Relaxed structures from a DFT study of Ta(NMe2)5 adsorbed on bare CoSi2(111), ending in a Si-Co-Si trilayer

They can include metastable forms and reference structures, such as a clean host or a free molecule. Learned potentials proposed many of the starting structures, and made any amorphous part.

A slab (C10Co27H30N5Si54Ta), relaxed in rev-vdW-DF2 with the first 27 atoms held:
127
Lattice="11.3464 0 0 -5.6732 9.8263 0 0 0 32.2496" pbc="T T F"
Si 0 0 5.039
Si 3.782 0 5.039
Si 7.564 0 5.039
Si -1.891 3.275 5.039
Si 1.891 3.275 5.039
Si 5.673 3.275 5.039
Si -3.782 6.551 5.039
Si 0 6.551 5.039
Si 3.782 6.551 5.039
Co 0 2.184 5.811
Co 3.782 2.184 5.811
Co 7.565 2.184 5.811
Co -1.891 5.459 5.811
Co 1.891 5.459 5.811
Co 5.673 5.459 5.811
Co -3.782 8.735 5.811
Co 0 8.735 5.811
Co 3.782 8.735 5.811
Si 1.891 1.091 6.583
Si 5.673 1.091 6.583
Si 9.455 1.091 6.583
Si 0 4.367 6.583
Si 3.782 4.367 6.583
Si 7.564 4.367 6.583
Si -1.891 7.642 6.583
Si 1.891 7.642 6.583
Si 5.673 7.642 6.583
Si -0.002 2.224 8.09
Si 3.744 2.195 8.083
Si 7.591 2.203 8.08
Si 5.676 5.416 8.096
Si -1.891 5.462 8.109
Si 1.868 5.475 8.128
Si -3.767 8.68 8.11
Si 0.002 8.7 8.112
Si 3.786 8.686 8.116
Co 5.665 1.109 8.842
Co 1.854 1.076 8.854
Co 9.49 1.081 8.855
Co 3.757 4.351 8.91
Co 7.572 4.351 8.905
Co 5.693 7.589 8.898
Co -0.01 4.396 8.954
Co -1.841 7.636 9.096
Co 1.863 7.65 9.158
Si 3.766 0.059 9.504
Si 7.571 0.076 9.489
Si 3.808 6.503 9.646
Si 5.675 9.779 9.643
Si 1.866 3.239 9.684
Si 9.466 3.24 9.69
Si 5.669 3.253 9.667
Si 7.577 6.496 9.728
Si 0.009 6.476 9.892
Si 1.88 0.963 11.141
Si 9.453 0.958 11.143
Si 5.668 0.954 11.154
Si 3.776 4.219 11.225
Si 7.546 4.224 11.197
Si 5.681 7.469 11.196
Si -0.026 4.274 11.29
Si -1.816 7.341 11.44
Si 1.759 7.34 11.55
Co -1.876 9.582 11.743
Co 1.865 9.581 11.711
Co 3.771 6.388 11.925
Co 1.876 3.128 11.989
Co 5.656 3.09 11.978
Co 9.432 3.097 11.986
Co 7.554 6.372 12.037
Co 5.671 9.688 11.957
Si 3.758 1.964 12.502
Si 7.553 1.973 12.519
Si -3.811 8.611 12.525
Si 3.799 8.613 12.491
Si -0.006 2.03 12.593
Co -0.017 6.319 12.567
Si 5.671 5.279 12.655
Si -1.96 5.202 12.835
Si -0.012 8.698 12.906
Si 1.945 5.202 12.963
H -2.465 7.5 14.43
N 0.08 9.336 14.585
H 2.198 9.461 14.693
N 2.328 5.258 14.787
H 3.851 6.75 14.784
H -2.009 9.648 14.759
H 3.015 3.247 14.867
H 2.184 7.379 14.906
H 7.019 1.163 15.004
H 9.212 2.33 15.042
H 4.294 4.468 14.957
C 4.603 0.132 15.23
C 6.974 0.061 15.158
H 4.666 1.24 15.159
H 0.148 1.711 15.185
Ta -0.079 5.51 15.236
H -3.747 6.524 15.174
C 2.857 6.57 15.228
C 3.263 4.232 15.284
C -2.817 7.088 15.38
N -0.599 3.643 15.628
H 8.643 3.923 15.575
H 1.373 2.858 15.766
C 9.383 3.141 15.776
C 0.332 2.551 15.885
N -1.798 6.248 15.978
H -3.071 7.928 16.056
H 1.336 9.707 16.248
H 2.937 6.593 16.324
H -1.104 9.7 16.307
H 3.251 4.197 16.385
H 9.235 2.732 16.794
H 0.184 2.167 16.915
H 0.014 8.048 16.876
N 0.688 6.069 17.035
H 8.132 5.523 17.36
C -2.198 5.961 17.357
H 1.347 4.15 17.639
C 0.599 7.415 17.555
H 1.602 7.876 17.673
H -1.515 5.253 17.84
C 1.306 5.184 18
H -2.243 6.888 17.957
H 2.341 5.498 18.252
H 0.121 7.427 18.555
H 0.735 5.189 18.952

A slab (C10Co27H30N5Si54Ta), relaxed in vdW-DF2 with the first 27 atoms held:
127
Lattice="11.6053 0 0 -5.8027 10.0505 0 0 0 32.9856" pbc="T T F"
Si 0 0 5.154
Si 3.869 0 5.154
Si 7.737 0 5.154
Si -1.934 3.35 5.154
Si 1.934 3.35 5.154
Si 5.802 3.35 5.154
Si -3.869 6.7 5.154
Si 0 6.7 5.154
Si 3.869 6.7 5.154
Co 0 2.234 5.944
Co 3.869 2.234 5.944
Co 7.737 2.234 5.944
Co -1.934 5.584 5.944
Co 1.934 5.584 5.944
Co 5.802 5.584 5.944
Co -3.869 8.934 5.944
Co 0 8.934 5.944
Co 3.869 8.934 5.944
Si 1.934 1.116 6.733
Si 5.802 1.116 6.733
Si 9.671 1.116 6.733
Si 0 4.466 6.733
Si 3.869 4.466 6.733
Si 7.737 4.466 6.733
Si -1.934 7.817 6.733
Si 1.934 7.817 6.733
Si 5.802 7.817 6.733
Si 3.837 2.211 8.276
Si 7.725 2.239 8.275
Si 0.008 2.274 8.289
Si -1.956 5.566 8.26
Si 1.917 5.599 8.301
Si 5.807 5.566 8.274
Si -3.826 8.911 8.288
Si 0.005 8.901 8.306
Si 3.857 8.918 8.306
Co 1.922 1.101 9.091
Co 5.77 1.1 9.09
Co 9.681 1.129 9.069
Co 3.845 4.443 9.093
Co 7.726 4.456 9.107
Co 5.832 7.809 9.08
Co -0.008 4.523 9.175
Co -1.892 7.771 9.172
Co 1.935 7.809 9.447
Si 7.736 0.08 9.79
Si 3.946 6.656 9.786
Si 1.911 3.323 9.904
Si 5.781 3.328 9.895
Si 9.668 3.342 9.906
Si -3.863 6.688 9.925
Si -1.961 10.028 9.91
Si 5.796 10.04 9.877
Si -0.024 6.688 10.079
Si 1.917 1.1 11.449
Si 9.614 1.083 11.432
Si 7.668 4.415 11.449
Si 5.755 7.755 11.444
Si 5.753 1.083 11.475
Si 3.859 4.399 11.469
Si -0.094 4.506 11.587
Si -1.934 7.688 11.593
Si 1.643 7.644 11.954
Co 3.731 6.659 12.083
Co 1.864 9.929 12.092
Co 9.605 3.294 12.243
Co 5.765 10.023 12.232
Co 5.743 3.288 12.251
Co 1.869 3.389 12.266
Co 7.668 6.638 12.266
Co -1.938 9.948 12.269
Si 3.865 8.918 12.816
Si -0.035 2.189 12.902
Si 3.783 2.171 12.896
Si 7.684 2.169 12.868
Si 5.72 5.554 12.91
Si -3.942 8.922 12.896
Si -2.071 5.464 13.096
Co -0.128 6.652 13.111
Si 1.882 5.477 13.362
Si -0.065 9.058 13.461
H -2.685 7.74 14.934
N 0.133 9.716 15.138
N 2.383 5.533 15.176
H 3.98 6.965 15.199
H 2.259 9.819 15.198
H 2.989 3.486 15.294
H 4.323 4.636 15.305
H 2.356 7.668 15.306
H -1.958 9.98 15.425
H 9.472 2.502 15.501
H 7.25 1.296 15.557
C 2.98 6.836 15.624
C 7.194 0.204 15.69
H 4.8 1.397 15.677
H 0.194 1.97 15.719
C 3.302 4.458 15.664
Ta -0.187 5.835 15.733
H 7.682 6.775 15.74
C 4.788 0.304 15.816
H 8.846 4.099 15.911
C -3.001 7.351 15.892
N -0.639 3.897 16.064
C 9.59 3.354 16.18
H 1.343 3.156 16.336
C 0.316 2.82 16.402
N -1.944 6.524 16.489
H -3.237 8.199 16.552
H 3.055 6.856 16.712
H 3.326 4.448 16.756
H 1.455 10.049 16.765
H 4.827 0.109 16.897
H 9.408 3.006 17.206
H 0.128 2.463 17.425
N 0.682 6.436 17.502
H -0.086 8.398 17.456
H 8.293 5.703 17.886
C -2.333 6.2 17.884
H 1.49 4.544 18.05
C 0.532 7.771 18.091
H 1.509 8.262 18.216
H -1.612 5.539 18.357
C 1.392 5.554 18.439
H -2.425 7.114 18.483
H 2.401 5.929 18.669
H 0.069 7.711 19.088
H 0.846 5.495 19.394
